Relaxed structures from a DFT study of these cases:
- a single Pt adatom on monolayer WSe2
- a 2-atom Pt cluster on monolayer WSe2
- a 3-atom Pt cluster on monolayer WSe2
- a 4-atom Pt cluster on monolayer WSe2
- a 5-atom Pt cluster on monolayer WSe2
- a 6-atom Pt cluster on monolayer WSe2

They can include metastable forms and reference structures, such as a clean host or a free molecule. Learned potentials proposed many of the starting structures, and made any amorphous part.

A slab (Pt6Se32W16, net moment 2 μB), relaxed in r2SCAN+rVV10:
54
Lattice="13.1976 0 0 6.5988 11.4295 0 0 0 21.8" pbc="T T F"
Se 1.628 0.962 2.014
Se 4.959 0.961 2.003
Se 8.262 0.953 2.005
Se 11.544 0.952 2.022
Se 3.287 3.83 1.981
Se 6.615 3.817 1.985
Se 9.903 3.8 2.015
Se 13.19 3.811 2.009
Se 8.248 6.65 1.982
Se 11.552 6.644 1.986
Se 4.947 6.675 2.005
Se 14.846 6.669 2.007
Se 6.582 9.535 1.99
Se 9.894 9.505 1.992
Se 13.22 9.521 1.998
Se 16.5 9.533 2.013
W 4.947 2.905 3.639
W 11.57 8.546 3.639
W 8.215 8.55 3.64
W 9.887 11.425 3.641
W 9.895 0.004 3.688
W 8.244 2.853 3.673
W 11.553 2.854 3.685
W 14.853 2.883 3.668
W 6.606 5.712 3.659
W 9.898 5.716 3.665
W 13.194 5.714 3.672
W 16.494 5.715 3.668
W 4.953 8.581 3.673
W 14.86 8.569 3.676
W 13.221 11.424 3.665
W 19.785 11.417 3.686
Se 1.66 0.963 5.32
Se 4.942 0.993 5.253
Se 3.307 3.821 5.338
Se 6.594 3.817 5.331
Se 9.893 3.814 5.338
Se 13.202 3.816 5.346
Se 4.954 6.667 5.328
Se 8.244 6.668 5.329
Se 11.545 6.67 5.334
Se 14.848 6.665 5.34
Se 6.608 9.51 5.346
Se 9.886 9.473 5.264
Se 13.191 9.512 5.335
Se 16.502 9.522 5.349
Se 8.239 0.952 5.352
Se 11.547 0.95 5.357
Pt 4.759 0.647 7.534
Pt 2.059 0.542 7.624
Pt 9.844 9.685 7.57
Pt 12.63 9.87 7.65
Pt 11.534 10.877 9.713
Pt 9.034 10.758 9.761

A slab (Pt6Se32W16), relaxed in PBEsol:
54
Lattice="13.0828 0 0 6.5414 11.33 0 0 0 21.6103" pbc="T T F"
Se 4.909 6.585 1.95
Se 6.561 9.448 1.943
Se 9.804 9.447 1.936
Se 13.071 9.448 1.911
Se 16.377 9.447 1.94
Se 1.633 0.96 1.971
Se 4.887 0.965 1.973
Se 8.177 0.959 1.951
Se 11.462 0.963 1.956
Se 3.264 3.788 1.978
Se 6.55 3.771 1.974
Se 9.801 3.755 1.974
Se 13.085 3.781 1.987
Se 8.171 6.6 1.952
Se 11.448 6.58 1.968
Se 14.716 6.59 1.973
W 0 0 3.634
W 6.543 0 3.603
W 9.818 0.017 3.608
W 4.904 2.861 3.646
W 9.789 5.646 3.629
W 6.542 5.665 3.639
W 4.943 8.478 3.605
W 8.185 8.493 3.624
W 11.436 8.497 3.597
W 14.71 8.51 3.586
W 9.799 11.318 3.635
W 8.169 2.82 3.662
W 11.447 2.835 3.653
W 14.72 2.84 3.66
W 3.284 5.673 3.652
W 13.084 5.663 3.665
Se 16.387 9.439 5.234
Se 1.631 0.936 5.316
Se 4.888 0.945 5.298
Se 8.179 0.878 5.343
Se 11.445 0.937 5.308
Se 3.273 3.79 5.332
Se 6.542 3.786 5.328
Se 9.806 3.772 5.326
Se 13.08 3.777 5.339
Se 4.922 6.619 5.316
Se 8.173 6.612 5.309
Se 11.413 6.616 5.298
Se 14.711 6.665 5.335
Se 6.554 9.435 5.298
Se 9.822 9.431 5.308
Se 13.075 9.442 5.25
Pt 14.054 10.965 7.412
Pt 14.076 7.728 7.456
Pt 5.157 0.38 7.593
Pt 15.992 9.35 7.561
Pt 11.692 6.909 7.661
Pt 12.244 9.304 8.163

A slab (Pt6Se32W16), relaxed in rev-vdW-DF2:
54
Lattice="13.2181 0 0 6.609 11.4472 0 0 0 21.8338" pbc="T T F"
Se 13.208 9.546 1.937
Se 1.648 0.969 2.002
Se 4.938 0.974 2.004
Se 8.264 0.969 1.978
Se 11.581 0.971 1.988
Se 3.299 3.825 2.007
Se 6.615 3.812 2.002
Se 9.905 3.797 2.003
Se 13.221 3.818 2.016
Se 11.566 6.649 1.997
Se 4.961 6.657 1.981
Se 8.255 6.669 1.983
Se 14.869 6.658 1.999
Se 6.627 9.546 1.977
Se 9.903 9.544 1.965
Se 16.548 9.544 1.972
W 6.614 0.001 3.64
W 9.919 0.019 3.648
W 4.992 8.565 3.648
W 11.554 8.587 3.633
W 14.862 8.593 3.621
W -0.001 0 3.675
W 4.955 2.891 3.684
W 8.255 2.851 3.694
W 11.566 2.864 3.691
W 14.872 2.869 3.698
W 3.317 5.73 3.687
W 6.61 5.723 3.678
W 9.89 5.705 3.668
W 13.222 5.721 3.7
W 8.269 8.581 3.663
W 9.898 11.434 3.673
Se 4.941 0.951 5.342
Se 11.534 6.686 5.341
Se 6.621 9.532 5.348
Se 13.212 9.539 5.284
Se 16.55 9.537 5.282
Se 1.648 0.946 5.365
Se 8.263 0.896 5.385
Se 11.562 0.948 5.357
Se 3.306 3.83 5.379
Se 6.611 3.823 5.374
Se 9.906 3.81 5.373
Se 13.216 3.817 5.385
Se 4.97 6.684 5.364
Se 8.258 6.68 5.357
Se 14.864 6.729 5.379
Se 9.922 9.528 5.353
Pt 14.197 11.1 7.521
Pt 14.214 7.792 7.555
Pt 16.135 9.447 7.645
Pt 5.204 0.399 7.679
Pt 11.794 6.989 7.746
Pt 12.378 9.407 8.226

A slab (Pt6Se32W16, net moment 2 μB), relaxed in PBEsol:
54
Lattice="13.0828 0 0 6.5414 11.33 0 0 0 21.6103" pbc="T T F"
Se 3.259 3.795 1.94
Se 6.558 3.783 1.945
Se 8.177 6.593 1.942
Se 11.451 6.587 1.944
Se 6.526 9.452 1.95
Se 8.187 0.944 1.966
Se 11.442 0.943 1.98
Se 1.613 0.954 1.976
Se 4.917 0.952 1.969
Se 9.816 3.766 1.974
Se 13.075 3.778 1.967
Se 4.905 6.617 1.963
Se 14.717 6.611 1.964
Se 9.809 9.424 1.956
Se 13.106 9.439 1.958
Se 16.358 9.45 1.972
W 8.171 2.828 3.641
W 4.902 2.88 3.609
W 14.723 2.859 3.636
W 6.548 5.663 3.626
W 9.811 5.667 3.632
W 13.079 5.665 3.638
W 16.351 5.665 3.634
W 4.912 8.505 3.64
W 8.145 8.477 3.61
W 11.472 8.472 3.608
W 14.73 8.493 3.643
W 9.799 11.327 3.613
W 13.104 11.32 3.638
W 9.808 0.003 3.654
W 11.452 2.829 3.651
W 19.612 11.318 3.654
Se 4.898 0.985 5.234
Se 9.805 9.391 5.242
Se 8.168 0.944 5.328
Se 11.445 0.942 5.331
Se 1.637 0.959 5.299
Se 3.277 3.788 5.314
Se 6.537 3.785 5.307
Se 9.807 3.781 5.312
Se 13.086 3.785 5.319
Se 4.911 6.609 5.302
Se 8.173 6.61 5.305
Se 11.445 6.612 5.309
Se 14.72 6.605 5.314
Se 6.551 9.428 5.323
Se 13.08 9.423 5.316
Se 16.36 9.437 5.323
Pt 4.7 0.632 7.504
Pt 2.018 0.548 7.591
Pt 9.774 9.6 7.551
Pt 12.514 9.745 7.622
Pt 8.938 10.674 9.728
Pt 11.432 10.762 9.679

A slab (Pt6Se32W16, net moment 2 μB), relaxed in rev-vdW-DF2:
54
Lattice="13.2181 0 0 6.609 11.4472 0 0 0 21.8338" pbc="T T F"
Se 1.63 0.963 2.003
Se 4.968 0.962 1.995
Se 8.273 0.954 1.996
Se 11.56 0.952 2.011
Se 3.293 3.836 1.968
Se 6.626 3.823 1.975
Se 9.917 3.806 2.005
Se 13.21 3.818 1.997
Se 4.956 6.685 1.996
Se 8.261 6.66 1.972
Se 11.57 6.655 1.975
Se 14.87 6.678 1.995
Se 6.592 9.55 1.979
Se 9.912 9.521 1.983
Se 13.24 9.535 1.986
Se 16.528 9.548 2.003
W 4.953 2.911 3.645
W 8.228 8.564 3.645
W 11.591 8.559 3.646
W 9.901 11.444 3.647
W 9.909 0.003 3.694
W 8.255 2.857 3.68
W 11.571 2.858 3.69
W 14.876 2.889 3.671
W 6.616 5.721 3.666
W 9.913 5.726 3.671
W 13.214 5.724 3.677
W 16.52 5.724 3.674
W 4.962 8.594 3.679
W 14.884 8.581 3.68
W 13.241 11.438 3.673
W 19.814 11.434 3.691
Se 1.656 0.969 5.341
Se 4.948 0.994 5.274
Se 9.905 9.491 5.282
Se 8.251 0.953 5.375
Se 11.564 0.952 5.379
Se 3.311 3.826 5.36
Se 6.603 3.823 5.354
Se 9.909 3.819 5.359
Se 13.223 3.823 5.366
Se 4.962 6.677 5.351
Se 8.258 6.68 5.352
Se 11.564 6.679 5.356
Se 14.872 6.675 5.361
Se 6.62 9.525 5.369
Se 13.215 9.522 5.36
Se 16.528 9.534 5.371
Pt 4.758 0.648 7.573
Pt 9.867 9.701 7.616
Pt 2.041 0.558 7.667
Pt 12.648 9.855 7.704
Pt 9.045 10.784 9.82
Pt 11.562 10.902 9.775
